Relaxed surfaces of Mn3As2O8 (P21/c)

Miller indices refer to the conventional cell with roughly a = 9.1 Å, b = 11.8 Å, c = 6.4 Å, beta = 98.7°. A slab's termination, or an adsorbate's site, needn't be the most stable one. Unless it was free, the lattice is the bulk crystal's, which may come from another functional.

A (10-1) slab with O2H added as an adsorbate (16 As, 1 H, 24 Mn and 66 O atoms, net moment 1 μB), relaxed in r2SCAN+U with the first 32 atoms held:
107
Lattice="10.335 0 0 0 11.8176 0 0 0 25.4504" pbc="T T F"
O 7.85 0.954 5.819
O 9.523 3.141 6.23
O 1.616 4.858 6.639
O 9.988 6.674 6.559
Mn 6.258 0.1 6.671
O 2.172 1.252 6.725
O 1.717 8.552 6.725
Mn 10.166 4.846 6.767
As 5.135 6.519 6.786
O 5.024 1.878 6.856
As 8.67 1.881 6.941
O 4.298 11.221 7.147
As 3.663 1.003 7.384
O 4.196 5.093 7.444
O 6.608 5.794 7.479
Mn 3.376 9.373 7.488
Mn 5.815 3.708 7.634
As 0.578 7.682 7.58
O 9.684 0.888 7.877
O 4.748 7.832 7.914
O 7.533 2.524 8.047
O 7.189 10.725 8.075
Mn 2.456 4.994 8.227
O 9.777 8.653 8.354
Mn 9.591 10.662 8.397
Mn 1.211 1.434 8.653
O 9.169 5.044 8.713
O 1.3 6.696 8.804
O 1.016 3.525 8.935
O 3.383 1.368 9.03
Mn 7.634 6.441 9.093
O 1.215 11.163 9.112
O 2.981 9.222 9.543
As 6.943 10.894 9.738
O 5.743 3.597 9.763
As 10.112 4.229 9.867
O 3.275 4.922 9.979
Mn 4.695 8.137 10.021
O 6.149 0.532 10.106
Mn 7.346 2.272 10.165
O 8.561 10.956 10.25
O 5.722 6.298 10.316
As 1.964 10.304 10.376
As 4.883 4.841 10.522
O 6.165 9.604 10.479
O 9.144 3.134 10.696
O 8.652 7.178 10.712
Mn 4.049 1.058 10.918
Mn 0.702 7.286 10.938
O 0.494 5.13 11.091
O 0.789 9.407 11.223
O 2.887 11.205 11.457
O 0.346 0.58 11.564
O 2.404 2.458 11.706
O 2.506 6.752 12.041
Mn 9.486 10.783 12.042
O 4.584 4.414 12.119
Mn 2.326 4.592 12.143
O 4.4 8.626 12.122
O 7.394 2.205 12.4
As 8.394 6.835 12.352
As 1.25 1.558 12.557
O 7.612 5.353 12.605
Mn 6.125 9.556 12.697
O 4.957 1.03 12.771
Mn 8.818 3.662 12.879
O 7.322 11.286 12.863
O 9.955 6.845 12.994
As 3.539 7.554 13.105
O 7.582 8.128 13.1
As 6.598 0.963 13.211
O 0.207 2.634 13.354
O 2.046 0.848 13.9
Mn 5.556 4.854 13.869
O 10.319 10.561 13.862
O 4.542 6.602 14.013
Mn 2.195 10.548 14.057
O 1.644 5.053 14.242
O 2.681 8.521 14.238
Mn 3.983 1.472 14.62
O 3.89 3.564 14.757
O 6.487 1.196 14.882
Mn 0.006 5.949 14.861
O 5.984 9.353 14.872
O 9.333 4.185 15.016
O 3.96 11.185 15.092
Mn 7.783 8.312 15.2
Mn 0.163 2.423 15.438
O 6.663 4.493 15.434
As 2.644 4.444 15.546
O 8.581 6.497 15.549
As 10.088 10.828 15.526
O 9.497 0.618 15.841
O 0.801 7.286 15.785
O 8.67 10.006 16.01
As 4.925 10.106 15.978
Mn 2.477 7.741 16.096
O 1.247 10.486 16.143
As 8.089 4.86 16.233
Mn 7.458 11.789 16.219
O 1.723 3.29 16.354
O 3.136 5.771 16.423
O 4.002 8.89 16.731
O 5.852 10.935 17.097
O 1.945 7.951 18.084
H 3.483 8.948 18.15
O 2.77 8.645 18.836

A (10-1) slab with O2H added as an adsorbate (16 As, 1 H, 24 Mn and 66 O atoms, net moment 1 μB), relaxed in r2SCAN+U with the first 32 atoms held:
107
Lattice="10.335 0 0 0 11.8176 0 0 0 25.4504" pbc="T T F"
O 7.85 0.954 5.819
O 9.523 3.141 6.23
O 1.616 4.858 6.639
O 9.988 6.674 6.559
Mn 6.258 0.1 6.671
O 2.172 1.252 6.725
O 1.717 8.552 6.725
Mn 10.166 4.846 6.767
As 5.135 6.519 6.786
O 5.024 1.878 6.856
As 8.67 1.881 6.941
O 4.298 11.221 7.147
As 3.663 1.003 7.384
O 4.196 5.093 7.444
O 6.608 5.794 7.479
Mn 3.376 9.373 7.488
Mn 5.815 3.708 7.634
As 0.578 7.682 7.58
O 9.684 0.888 7.877
O 4.748 7.832 7.914
O 7.533 2.524 8.047
O 7.189 10.725 8.075
Mn 2.456 4.994 8.227
O 9.777 8.653 8.354
Mn 9.591 10.662 8.397
Mn 1.211 1.434 8.653
O 9.169 5.044 8.713
O 1.3 6.696 8.804
O 1.016 3.525 8.935
O 3.383 1.368 9.03
Mn 7.634 6.441 9.093
O 1.215 11.163 9.112
O 2.979 9.22 9.543
As 6.944 10.895 9.739
O 5.742 3.597 9.765
As 10.112 4.229 9.867
O 3.276 4.923 9.979
Mn 4.697 8.138 10.019
O 6.149 0.533 10.106
Mn 7.346 2.272 10.166
O 8.561 10.958 10.25
O 5.725 6.298 10.314
As 1.965 10.305 10.376
As 4.884 4.843 10.522
O 6.166 9.605 10.48
O 9.143 3.134 10.696
O 8.653 7.178 10.714
Mn 4.049 1.059 10.918
Mn 0.697 7.29 10.933
O 0.493 5.13 11.09
O 0.788 9.41 11.224
O 2.891 11.205 11.453
O 0.35 0.582 11.564
O 2.404 2.463 11.708
O 2.499 6.755 12.035
Mn 9.488 10.787 12.042
O 4.584 4.425 12.122
Mn 2.325 4.596 12.141
O 4.41 8.613 12.119
O 7.392 2.207 12.402
As 8.394 6.835 12.354
As 1.25 1.562 12.559
O 7.608 5.355 12.608
Mn 6.124 9.559 12.699
O 4.954 1.032 12.77
Mn 8.815 3.664 12.879
O 7.32 11.29 12.865
O 9.955 6.843 12.996
As 3.528 7.559 13.101
O 7.58 8.127 13.102
As 6.595 0.966 13.212
O 0.203 2.636 13.355
O 2.046 0.854 13.903
Mn 5.548 4.868 13.876
O 10.308 10.57 13.867
O 4.504 6.601 14.035
Mn 2.184 10.556 14.077
O 1.649 5.049 14.246
O 2.672 8.533 14.227
Mn 3.986 1.467 14.624
O 3.894 3.561 14.764
O 6.479 1.2 14.883
Mn 0.009 5.946 14.862
O 5.981 9.351 14.87
O 9.33 4.188 15.017
O 3.958 11.185 15.095
Mn 7.78 8.316 15.202
Mn 0.153 2.421 15.439
O 6.661 4.517 15.44
As 10.076 10.836 15.532
As 2.642 4.431 15.551
O 8.593 6.506 15.555
O 9.48 0.624 15.845
O 0.826 7.269 15.79
O 8.66 10.009 16.015
As 4.919 10.099 15.979
Mn 2.51 7.698 16.07
O 1.235 10.498 16.15
As 8.091 4.869 16.237
Mn 7.444 11.791 16.226
O 1.721 3.274 16.353
O 3.133 5.749 16.446
O 3.996 8.881 16.724
O 5.845 10.928 17.1
O 2.005 7.838 18.17
H 3.449 8.965 18.169
O 2.777 8.638 18.871

A (10-1) slab with H added as an adsorbate (16 As, 1 H, 24 Mn and 64 O atoms, net moment 1 μB), relaxed in r2SCAN with the first 72 atoms held:
105
Lattice="10.2979 0 0 0 11.7925 0 0 0 25.4263" pbc="T T F"
O 9.223 4.912 5.811
O 0.707 2.777 6.28
O 1.498 11.428 6.442
O 2.986 9.015 6.623
Mn 7.707 5.851 6.66
As 6.92 10.851 6.656
O 3.577 4.759 6.776
O 6.434 4.117 6.899
As 10.141 4.058 6.929
O 3.63 1.183 7.064
Mn 1.894 1.424 7.078
O 5.731 6.586 7.135
O 6.303 0.671 7.304
As 5.073 5.002 7.421
As 2.049 10.16 7.413
Mn 4.635 8.307 7.494
O 8.387 10.673 7.456
Mn 7.262 2.399 7.67
O 0.795 5.183 7.798
O 5.734 10.091 7.888
Mn 4.6 0.008 8.02
O 8.649 7.036 8.048
O 9.025 3.411 8.076
O 0.769 9.332 8.187
Mn 0.731 7.239 8.302
Mn 2.604 4.627 8.71
O 3.019 10.844 8.686
O 0.405 0.679 8.768
O 2.098 2.638 8.768
Mn 9.506 10.793 9.018
O 4.81 4.694 9.079
O 2.672 6.713 9.072
O 4.561 8.486 9.569
As 8.462 6.832 9.722
O 7.331 2.255 9.766
O 4.987 0.819 9.876
As 1.217 1.667 9.861
Mn 6.276 9.565 9.971
O 7.699 5.364 10.1
Mn 8.838 3.615 10.209
O 10.097 6.863 10.192
O 7.414 11.292 10.273
As 3.483 7.455 10.385
As 6.555 0.935 10.501
O 7.679 8.112 10.478
O 0.201 2.604 10.816
O 0.05 10.437 10.823
O 2.2 0.831 10.936
Mn 5.546 4.875 10.927
Mn 2.263 10.468 10.965
O 2.319 8.362 11.231
O 4.381 6.508 11.431
O 1.87 5.284 11.492
O 3.924 3.427 11.701
Mn 3.98 1.325 11.952
Mn 0.706 6.92 12.001
O 4.035 10.965 11.991
O 6.196 1.348 12.107
O 6.043 9.203 12.112
O 8.858 3.687 12.448
As 9.988 10.86 12.429
As 2.763 4.339 12.546
O 9.132 0.504 12.645
O 6.439 4.929 12.742
Mn 7.696 8.186 12.727
O 8.834 6.434 12.831
Mn 10.266 2.235 12.95
As 5.016 10.128 13.068
O 1.257 10.983 13.054
As 8.075 4.965 13.211
O 9.214 9.537 13.163
O 1.68 3.315 13.367
Mn 3.854 7.116 13.644
O 3.608 5.103 13.803
O 1.601 7.12 13.793
Mn 7.05 0.932 13.922
O 4.039 9.076 13.997
O 5.861 11.095 14.117
O 3.263 0.941 14.233
O 5.552 2.463 14.683
Mn 5.508 4.531 14.66
O 7.966 4.741 14.88
O 7.425 8.408 14.878
Mn 1.791 11.558 14.878
O 5.44 6.557 15.012
O 0.402 1.787 15.056
Mn 9.111 9.518 15.264
As 4.174 1.8 15.423
Mn 1.455 3.516 15.425
As 1.24 6.981 15.445
O 8.162 0.766 15.494
O 0.062 11.051 15.573
O 0.682 5.383 15.834
O 10.079 7.776 15.818
O 3.308 3.102 16.027
As 6.376 7.607 15.994
Mn 3.637 9.281 16.142
As 9.676 0.853 16.245
Mn 8.964 5.968 16.201
O 2.599 7.489 16.244
O 2.715 10.966 16.268
H 3.898 0.058 16.677
O 4.644 0.762 16.682
O 5.412 8.687 16.803
O 7.354 6.711 17.027

A (10-1) slab with H added as an adsorbate (16 As, 1 H, 24 Mn and 64 O atoms, net moment 1 μB), relaxed in r2SCAN with the first 72 atoms held:
105
Lattice="10.2979 0 0 0 11.7925 0 0 0 25.4263" pbc="T T F"
O 9.223 4.912 5.811
O 0.707 2.777 6.28
O 1.498 11.428 6.442
O 2.986 9.015 6.623
Mn 7.707 5.851 6.66
As 6.92 10.851 6.656
O 3.577 4.759 6.776
O 6.434 4.117 6.899
As 10.141 4.058 6.929
O 3.63 1.183 7.064
Mn 1.894 1.424 7.078
O 5.731 6.586 7.135
O 6.303 0.671 7.304
As 5.073 5.002 7.421
As 2.049 10.16 7.413
Mn 4.635 8.307 7.494
O 8.387 10.673 7.456
Mn 7.262 2.399 7.67
O 0.795 5.183 7.798
O 5.734 10.091 7.888
Mn 4.6 0.008 8.02
O 8.649 7.036 8.048
O 9.025 3.411 8.076
O 0.769 9.332 8.187
Mn 0.731 7.239 8.302
Mn 2.604 4.627 8.71
O 3.019 10.844 8.686
O 0.405 0.679 8.768
O 2.098 2.638 8.768
Mn 9.506 10.793 9.018
O 4.81 4.694 9.079
O 2.672 6.713 9.072
O 4.561 8.486 9.569
As 8.462 6.832 9.722
O 7.331 2.255 9.766
O 4.987 0.819 9.876
As 1.217 1.667 9.861
Mn 6.276 9.565 9.971
O 7.699 5.364 10.1
Mn 8.838 3.615 10.209
O 10.097 6.863 10.192
O 7.414 11.292 10.273
As 3.483 7.455 10.385
As 6.555 0.935 10.501
O 7.679 8.112 10.478
O 0.201 2.604 10.816
O 0.05 10.437 10.823
O 2.2 0.831 10.936
Mn 5.546 4.875 10.927
Mn 2.263 10.468 10.965
O 2.319 8.362 11.231
O 4.381 6.508 11.431
O 1.87 5.284 11.492
O 3.924 3.427 11.701
Mn 3.98 1.325 11.952
Mn 0.706 6.92 12.001
O 4.035 10.965 11.991
O 6.196 1.348 12.107
O 6.043 9.203 12.112
O 8.858 3.687 12.448
As 9.988 10.86 12.429
As 2.763 4.339 12.546
O 9.132 0.504 12.645
O 6.439 4.929 12.742
Mn 7.696 8.186 12.727
O 8.834 6.434 12.831
Mn 10.266 2.235 12.95
As 5.016 10.128 13.068
O 1.257 10.983 13.054
As 8.075 4.965 13.211
O 9.214 9.537 13.163
O 1.68 3.315 13.367
O 3.561 5.106 13.847
O 1.442 7.085 13.838
Mn 6.989 1.031 13.93
O 4.135 9.141 14.108
Mn 3.675 7.191 14.216
O 5.844 11.11 14.172
O 3.195 0.885 14.362
O 5.429 2.468 14.634
Mn 5.481 4.535 14.621
O 7.937 4.73 14.879
O 7.463 8.343 14.883
Mn 1.621 11.733 14.937
O 0.517 1.677 15.078
O 5.435 6.532 15.186
Mn 9.183 9.394 15.249
Mn 1.576 3.497 15.43
O 8.154 1.082 15.468
As 1.169 6.851 15.497
As 4.197 1.698 15.55
O 10.234 11.081 15.615
O 0.574 5.25 15.836
O 10.075 7.701 15.991
Mn 4.676 10.413 16.01
As 6.418 7.62 16.065
O 2.595 10.587 16.07
O 3.287 2.927 16.245
O 2.624 7.251 16.161
As 9.611 0.915 16.281
Mn 8.905 5.87 16.282
H 2.137 9.769 16.304
O 4.813 0.573 16.598
O 5.568 8.827 16.824
O 7.378 6.738 17.125

A (10-1) slab (16 As, 24 Mn and 64 O atoms), relaxed in r2SCAN with the first 72 atoms held:
104
Lattice="10.2979 0 0 0 11.7925 0 0 0 25.4263" pbc="T T F"
O 9.223 4.912 5.811
O 0.707 2.777 6.28
O 1.498 11.428 6.442
O 2.986 9.015 6.623
Mn 7.707 5.851 6.66
As 6.92 10.851 6.656
O 3.577 4.759 6.776
O 6.434 4.117 6.899
As 10.141 4.058 6.929
O 3.63 1.183 7.064
Mn 1.894 1.424 7.078
O 5.731 6.586 7.135
O 6.303 0.671 7.304
As 5.073 5.002 7.421
As 2.049 10.16 7.413
Mn 4.635 8.307 7.494
O 8.387 10.673 7.456
Mn 7.262 2.399 7.67
O 0.795 5.183 7.798
O 5.734 10.091 7.888
Mn 4.6 0.008 8.02
O 8.649 7.036 8.048
O 9.025 3.411 8.076
O 0.769 9.332 8.187
Mn 0.731 7.239 8.302
Mn 2.604 4.627 8.71
O 3.019 10.844 8.686
O 0.405 0.679 8.768
O 2.098 2.638 8.768
Mn 9.506 10.793 9.018
O 4.81 4.694 9.079
O 2.672 6.713 9.072
O 4.561 8.486 9.569
As 8.462 6.832 9.722
O 7.331 2.255 9.766
O 4.987 0.819 9.876
As 1.217 1.667 9.861
Mn 6.276 9.565 9.971
O 7.699 5.364 10.1
Mn 8.838 3.615 10.209
O 10.097 6.863 10.192
O 7.414 11.292 10.273
As 3.483 7.455 10.385
As 6.555 0.935 10.501
O 7.679 8.112 10.478
O 0.201 2.604 10.816
O 0.05 10.437 10.823
O 2.2 0.831 10.936
Mn 5.546 4.875 10.927
Mn 2.263 10.468 10.965
O 2.319 8.362 11.231
O 4.381 6.508 11.431
O 1.87 5.284 11.492
O 3.924 3.427 11.701
Mn 3.98 1.325 11.952
Mn 0.706 6.92 12.001
O 4.035 10.965 11.991
O 6.196 1.348 12.107
O 6.043 9.203 12.112
O 8.858 3.687 12.448
As 9.988 10.86 12.429
As 2.763 4.339 12.546
O 9.132 0.504 12.645
O 6.439 4.929 12.742
Mn 7.696 8.186 12.727
O 8.834 6.434 12.831
Mn 10.266 2.235 12.95
As 5.016 10.128 13.068
O 1.257 10.983 13.054
As 8.075 4.965 13.211
O 9.214 9.537 13.163
O 1.68 3.315 13.367
Mn 7.014 1.004 13.926
O 3.577 5.088 13.852
O 1.428 7.092 13.855
Mn 3.636 7.168 14.238
O 4.136 9.156 14.16
O 5.82 11.114 14.171
O 3.215 0.933 14.256
Mn 5.507 4.556 14.631
O 5.463 2.458 14.739
O 7.893 4.755 14.884
O 7.506 8.393 14.853
Mn 1.647 11.76 14.918
O 0.503 1.695 15.049
O 5.446 6.609 15.141
Mn 9.283 9.395 15.26
Mn 1.582 3.478 15.444
O 8.154 1.082 15.47
As 4.183 1.635 15.52
As 1.158 6.788 15.511
O 10.254 11.109 15.636
O 0.499 5.203 15.8
Mn 4.359 10.377 15.855
O 2.621 10.61 15.895
As 6.403 7.736 16.004
O 10.091 7.671 16.025
O 2.652 7.028 16.164
As 9.624 0.931 16.273
O 3.249 2.787 16.302
Mn 8.838 5.929 16.281
O 4.744 0.375 16.496
O 5.533 9.012 16.656
O 7.327 6.882 17.117

A (10-1) slab (16 As, 24 Mn and 64 O atoms), relaxed in HSE06+D4 with the first 72 atoms held:
104
Lattice="10.2979 0 0 0 11.7925 0 0 0 25.4263" pbc="T T F"
O 9.223 4.912 5.811
O 0.707 2.777 6.28
O 1.498 11.428 6.442
O 2.986 9.015 6.623
Mn 7.707 5.851 6.66
As 6.92 10.851 6.656
O 3.577 4.759 6.776
O 6.434 4.117 6.899
As 10.141 4.058 6.929
O 3.63 1.183 7.064
Mn 1.894 1.424 7.078
O 5.731 6.586 7.135
O 6.303 0.671 7.304
As 5.073 5.002 7.421
As 2.049 10.16 7.413
Mn 4.635 8.307 7.494
O 8.387 10.673 7.456
Mn 7.262 2.399 7.67
O 0.795 5.183 7.798
O 5.734 10.091 7.888
Mn 4.6 0.008 8.02
O 8.649 7.036 8.048
O 9.025 3.411 8.076
O 0.769 9.332 8.187
Mn 0.731 7.239 8.302
Mn 2.604 4.627 8.71
O 3.019 10.844 8.686
O 0.405 0.679 8.768
O 2.098 2.638 8.768
Mn 9.506 10.793 9.018
O 4.81 4.694 9.079
O 2.672 6.713 9.072
O 4.561 8.486 9.569
As 8.462 6.832 9.722
O 7.331 2.255 9.766
O 4.987 0.819 9.876
As 1.217 1.667 9.861
Mn 6.276 9.565 9.971
O 7.699 5.364 10.1
Mn 8.838 3.615 10.209
O 10.097 6.863 10.192
O 7.414 11.292 10.273
As 3.483 7.455 10.385
As 6.555 0.935 10.501
O 7.679 8.112 10.478
O 0.201 2.604 10.816
O 0.05 10.437 10.823
O 2.2 0.831 10.936
Mn 5.546 4.875 10.927
Mn 2.263 10.468 10.965
O 2.319 8.362 11.231
O 4.381 6.508 11.431
O 1.87 5.284 11.492
O 3.924 3.427 11.701
Mn 3.98 1.325 11.952
Mn 0.706 6.92 12.001
O 4.035 10.965 11.991
O 6.196 1.348 12.107
O 6.043 9.203 12.112
O 8.858 3.687 12.448
As 9.988 10.86 12.429
As 2.763 4.339 12.546
O 9.132 0.504 12.645
O 6.439 4.929 12.742
Mn 7.696 8.186 12.727
O 8.834 6.434 12.831
Mn 10.266 2.235 12.95
As 5.016 10.128 13.068
O 1.257 10.983 13.054
As 8.075 4.965 13.211
O 9.214 9.537 13.163
O 1.68 3.315 13.367
O 3.567 5.082 13.845
Mn 7.022 0.99 13.922
O 1.429 7.103 13.857
O 4.13 9.169 14.146
Mn 3.638 7.173 14.209
O 5.821 11.104 14.159
O 3.211 0.934 14.264
Mn 5.499 4.548 14.615
O 5.457 2.443 14.731
O 7.908 4.748 14.872
O 7.516 8.388 14.854
Mn 1.645 11.767 14.911
O 0.527 1.69 15.054
O 5.459 6.621 15.104
Mn 9.307 9.385 15.255
Mn 1.613 3.481 15.436
O 8.184 1.142 15.454
As 4.19 1.622 15.512
As 1.173 6.786 15.501
O 10.251 11.129 15.63
O 0.525 5.21 15.781
Mn 4.343 10.36 15.851
O 2.614 10.602 15.872
As 6.403 7.734 15.979
O 10.116 7.663 16.024
O 2.661 7.031 16.148
As 9.637 0.944 16.259
O 3.272 2.772 16.301
Mn 8.843 5.939 16.255
O 4.738 0.356 16.475
O 5.536 9.007 16.624
O 7.309 6.878 17.093

A (10-1) slab with H added as an adsorbate (16 As, 1 H, 24 Mn and 64 O atoms, net moment 1 μB), relaxed in HSE06+D4 with the first 72 atoms held:
105
Lattice="10.2979 0 0 0 11.7925 0 0 0 25.4263" pbc="T T F"
O 9.223 4.912 5.811
O 0.707 2.777 6.28
O 1.498 11.428 6.442
O 2.986 9.015 6.623
Mn 7.707 5.851 6.66
As 6.92 10.851 6.656
O 3.577 4.759 6.776
O 6.434 4.117 6.899
As 10.141 4.058 6.929
O 3.63 1.183 7.064
Mn 1.894 1.424 7.078
O 5.731 6.586 7.135
O 6.303 0.671 7.304
As 5.073 5.002 7.421
As 2.049 10.16 7.413
Mn 4.635 8.307 7.494
O 8.387 10.673 7.456
Mn 7.262 2.399 7.67
O 0.795 5.183 7.798
O 5.734 10.091 7.888
Mn 4.6 0.008 8.02
O 8.649 7.036 8.048
O 9.025 3.411 8.076
O 0.769 9.332 8.187
Mn 0.731 7.239 8.302
Mn 2.604 4.627 8.71
O 3.019 10.844 8.686
O 0.405 0.679 8.768
O 2.098 2.638 8.768
Mn 9.506 10.793 9.018
O 4.81 4.694 9.079
O 2.672 6.713 9.072
O 4.561 8.486 9.569
As 8.462 6.832 9.722
O 7.331 2.255 9.766
O 4.987 0.819 9.876
As 1.217 1.667 9.861
Mn 6.276 9.565 9.971
O 7.699 5.364 10.1
Mn 8.838 3.615 10.209
O 10.097 6.863 10.192
O 7.414 11.292 10.273
As 3.483 7.455 10.385
As 6.555 0.935 10.501
O 7.679 8.112 10.478
O 0.201 2.604 10.816
O 0.05 10.437 10.823
O 2.2 0.831 10.936
Mn 5.546 4.875 10.927
Mn 2.263 10.468 10.965
O 2.319 8.362 11.231
O 4.381 6.508 11.431
O 1.87 5.284 11.492
O 3.924 3.427 11.701
Mn 3.98 1.325 11.952
Mn 0.706 6.92 12.001
O 4.035 10.965 11.991
O 6.196 1.348 12.107
O 6.043 9.203 12.112
O 8.858 3.687 12.448
As 9.988 10.86 12.429
As 2.763 4.339 12.546
O 9.132 0.504 12.645
O 6.439 4.929 12.742
Mn 7.696 8.186 12.727
O 8.834 6.434 12.831
Mn 10.266 2.235 12.95
As 5.016 10.128 13.068
O 1.257 10.983 13.054
As 8.075 4.965 13.211
O 9.214 9.537 13.163
O 1.68 3.315 13.367
O 3.548 5.103 13.841
O 1.434 7.103 13.845
Mn 6.99 1.021 13.93
O 4.131 9.15 14.095
Mn 3.672 7.198 14.202
O 5.846 11.099 14.16
O 3.194 0.882 14.377
O 5.416 2.462 14.619
Mn 5.471 4.535 14.604
O 7.948 4.72 14.866
O 7.476 8.331 14.883
Mn 1.622 11.738 14.931
O 0.538 1.671 15.087
O 5.446 6.544 15.152
Mn 9.21 9.378 15.242
Mn 1.606 3.504 15.423
O 8.185 1.121 15.452
As 4.205 1.693 15.543
As 1.178 6.845 15.492
O 10.243 11.095 15.612
O 0.585 5.253 15.812
As 6.42 7.616 16.043
O 10.101 7.695 16.003
Mn 4.668 10.405 16.002
O 2.586 10.596 16.058
O 3.308 2.919 16.245
O 2.631 7.222 16.154
As 9.627 0.923 16.266
Mn 8.907 5.871 16.26
H 2.101 9.831 16.378
O 4.835 0.576 16.58
O 5.581 8.821 16.799
O 7.363 6.726 17.101
